Relaxed surfaces of ScCo2Si2 (I4/mmm)

Miller indices refer to the conventional cell with roughly a = 3.7 Å, c = 9.5 Å. A slab's termination, or an adsorbate's site, needn't be the most stable one. Unless it was free, the lattice is the bulk crystal's, which may come from another functional.

A (103) slab (8 Co, 4 Sc and 8 Si atoms), relaxed in r2SCAN:
20
Lattice="3.7469 0 0 -1.8734 7.3715 0 0 0 23.3856" pbc="T T F"
Co 1.873 1.556 7.637
Si 0 6.707 7.744
Si 0 2.42 8.248
Sc 1.873 4.653 8.264
Co 0 0.13 8.665
Co 0 6.063 9.904
Si 0 3.843 10.179
Sc 1.873 1.664 10.413
Si 1.873 6.83 10.792
Co 1.873 4.621 11.08
Co 0 3.209 12.306
Si 0 1 12.593
Sc 0 6.167 12.973
Si 1.873 3.988 13.207
Co 1.873 1.767 13.482
Co 0 0.329 14.72
Sc 0 3.178 15.121
Si 1.873 5.41 15.138
Si 1.873 1.124 15.642
Co 0 6.275 15.749

A (103) slab with Cl added as an adsorbate (1 Cl, 16 Co, 8 Sc and 16 Si atoms), relaxed in r2SCAN with the first 20 atoms held:
41
Lattice="7.4937 0 0 -1.8734 7.3715 0 0 0 23.3856" pbc="T T F"
Co 1.873 1.556 6.387
Co 5.62 1.556 6.387
Si 0 6.707 6.494
Si 3.747 6.707 6.494
Si 0 2.42 6.998
Si 3.747 2.42 6.998
Sc 1.873 4.653 7.014
Sc 5.62 4.653 7.014
Co 0 0.13 7.415
Co 3.747 0.13 7.415
Co 0 6.063 8.654
Co 3.747 6.063 8.654
Si 0 3.843 8.929
Si 3.747 3.843 8.929
Sc 1.873 1.664 9.163
Sc 5.62 1.664 9.163
Si 1.873 6.83 9.542
Si 5.62 6.83 9.542
Co 1.873 4.621 9.83
Co 5.62 4.621 9.83
Co -0.001 3.216 11.065
Co 3.75 3.212 11.059
Si 0.007 1.006 11.342
Si 3.741 1.008 11.338
Sc -0.008 6.168 11.71
Sc 3.755 6.168 11.694
Si 1.878 3.986 11.96
Si 5.617 3.988 11.963
Co 5.622 1.77 12.231
Co 1.873 1.78 12.27
Co -0.017 0.326 13.464
Co 3.769 0.356 13.46
Si 1.89 5.48 13.812
Sc 0.029 3.227 13.917
Sc 3.721 3.217 13.916
Si 5.606 5.407 13.886
Si 1.873 1.006 14.345
Si 5.626 1.15 14.398
Co 0.003 6.222 14.494
Co 3.747 6.298 14.502
Cl 1.865 2.75 15.898

A (103) slab with Cl added as an adsorbate (1 Cl, 16 Co, 8 Sc and 16 Si atoms), relaxed in r2SCAN with the first 20 atoms held:
41
Lattice="7.4937 0 0 -1.8734 7.3715 0 0 0 23.3856" pbc="T T F"
Co 1.873 1.556 6.387
Co 5.62 1.556 6.387
Si 0 6.707 6.494
Si 3.747 6.707 6.494
Si 0 2.42 6.998
Si 3.747 2.42 6.998
Sc 1.873 4.653 7.014
Sc 5.62 4.653 7.014
Co 0 0.13 7.415
Co 3.747 0.13 7.415
Co 0 6.063 8.654
Co 3.747 6.063 8.654
Si 0 3.843 8.929
Si 3.747 3.843 8.929
Sc 1.873 1.664 9.163
Sc 5.62 1.664 9.163
Si 1.873 6.83 9.542
Si 5.62 6.83 9.542
Co 1.873 4.621 9.83
Co 5.62 4.621 9.83
Co -0.001 3.192 11.05
Co 3.749 3.222 11.071
Si 0.01 0.994 11.348
Si 3.737 1.009 11.349
Sc 0.002 6.164 11.66
Sc 3.745 6.177 11.684
Si 1.848 3.982 11.956
Si 5.645 3.983 11.958
Co 5.623 1.77 12.241
Co 1.871 1.779 12.266
Co 0.005 0.337 13.475
Co 3.74 0.338 13.477
Si 1.87 5.482 13.785
Si 5.623 5.483 13.787
Sc 3.737 3.181 13.862
Sc 0.011 3.208 14.028
Si 1.872 1.042 14.406
Si 5.62 1.103 14.39
Co 3.746 6.254 14.442
Co 0.002 6.146 14.68
Cl -0.002 4.453 16.204

A (103) slab with OH added as an adsorbate (16 Co, 1 H, 1 O, 8 Sc and 16 Si atoms), relaxed in r2SCAN with the first 20 atoms held:
42
Lattice="7.4937 0 0 -1.8734 7.3715 0 0 0 23.3856" pbc="T T F"
Co 1.873 1.556 6.387
Co 5.62 1.556 6.387
Si 0 6.707 6.494
Si 3.747 6.707 6.494
Si 0 2.42 6.998
Si 3.747 2.42 6.998
Sc 1.873 4.653 7.014
Sc 5.62 4.653 7.014
Co 0 0.13 7.415
Co 3.747 0.13 7.415
Co 0 6.063 8.654
Co 3.747 6.063 8.654
Si 0 3.843 8.929
Si 3.747 3.843 8.929
Sc 1.873 1.664 9.163
Sc 5.62 1.664 9.163
Si 1.873 6.83 9.542
Si 5.62 6.83 9.542
Co 1.873 4.621 9.83
Co 5.62 4.621 9.83
Co -0.001 3.217 11.064
Co 3.75 3.213 11.059
Si 0.001 1.005 11.343
Si 3.747 1.006 11.338
Sc -0.01 6.174 11.711
Sc 3.757 6.164 11.69
Si 1.877 3.99 11.959
Si 5.618 3.99 11.966
Co 1.874 1.776 12.248
Co 5.622 1.774 12.234
Co -0.021 0.333 13.47
Co 3.772 0.364 13.467
Si 1.883 5.483 13.834
Sc 0.053 3.224 13.906
Sc 3.696 3.218 13.903
Si 5.612 5.406 13.899
Si 1.872 1.041 14.346
Si 5.627 1.174 14.411
Co 0 6.249 14.512
Co 3.749 6.311 14.497
O 1.865 2.55 15.323
H 1.86 2.503 16.286

A (103) slab with OH added as an adsorbate (16 Co, 1 H, 1 O, 8 Sc and 16 Si atoms), relaxed in r2SCAN with the first 20 atoms held:
42
Lattice="7.4937 0 0 -1.8734 7.3715 0 0 0 23.3856" pbc="T T F"
Co 1.873 1.556 6.387
Co 5.62 1.556 6.387
Si 0 6.707 6.494
Si 3.747 6.707 6.494
Si 0 2.42 6.998
Si 3.747 2.42 6.998
Sc 1.873 4.653 7.014
Sc 5.62 4.653 7.014
Co 0 0.13 7.415
Co 3.747 0.13 7.415
Co 0 6.063 8.654
Co 3.747 6.063 8.654
Si 0 3.843 8.929
Si 3.747 3.843 8.929
Sc 1.873 1.664 9.163
Sc 5.62 1.664 9.163
Si 1.873 6.83 9.542
Si 5.62 6.83 9.542
Co 1.873 4.621 9.83
Co 5.62 4.621 9.83
Co 3.746 3.193 11.05
Co 0.003 3.218 11.065
Si -0.005 1.009 11.356
Si 3.751 0.994 11.351
Sc -0.007 6.167 11.656
Sc 3.753 6.167 11.673
Si 1.897 3.981 11.959
Si 5.599 3.976 11.956
Co 1.877 1.772 12.25
Co 5.616 1.772 12.259
Co -0.003 0.335 13.486
Co 3.738 0.351 13.484
Si 1.84 5.505 13.764
Si 5.654 5.481 13.777
Sc -0.013 3.179 13.863
Sc 3.757 3.256 14.091
Si 5.616 1.033 14.401
Si 1.87 1.14 14.419
Co 0 6.287 14.485
Co 3.751 6.095 14.649
O 3.677 4.466 15.763
H 2.899 4.47 16.332
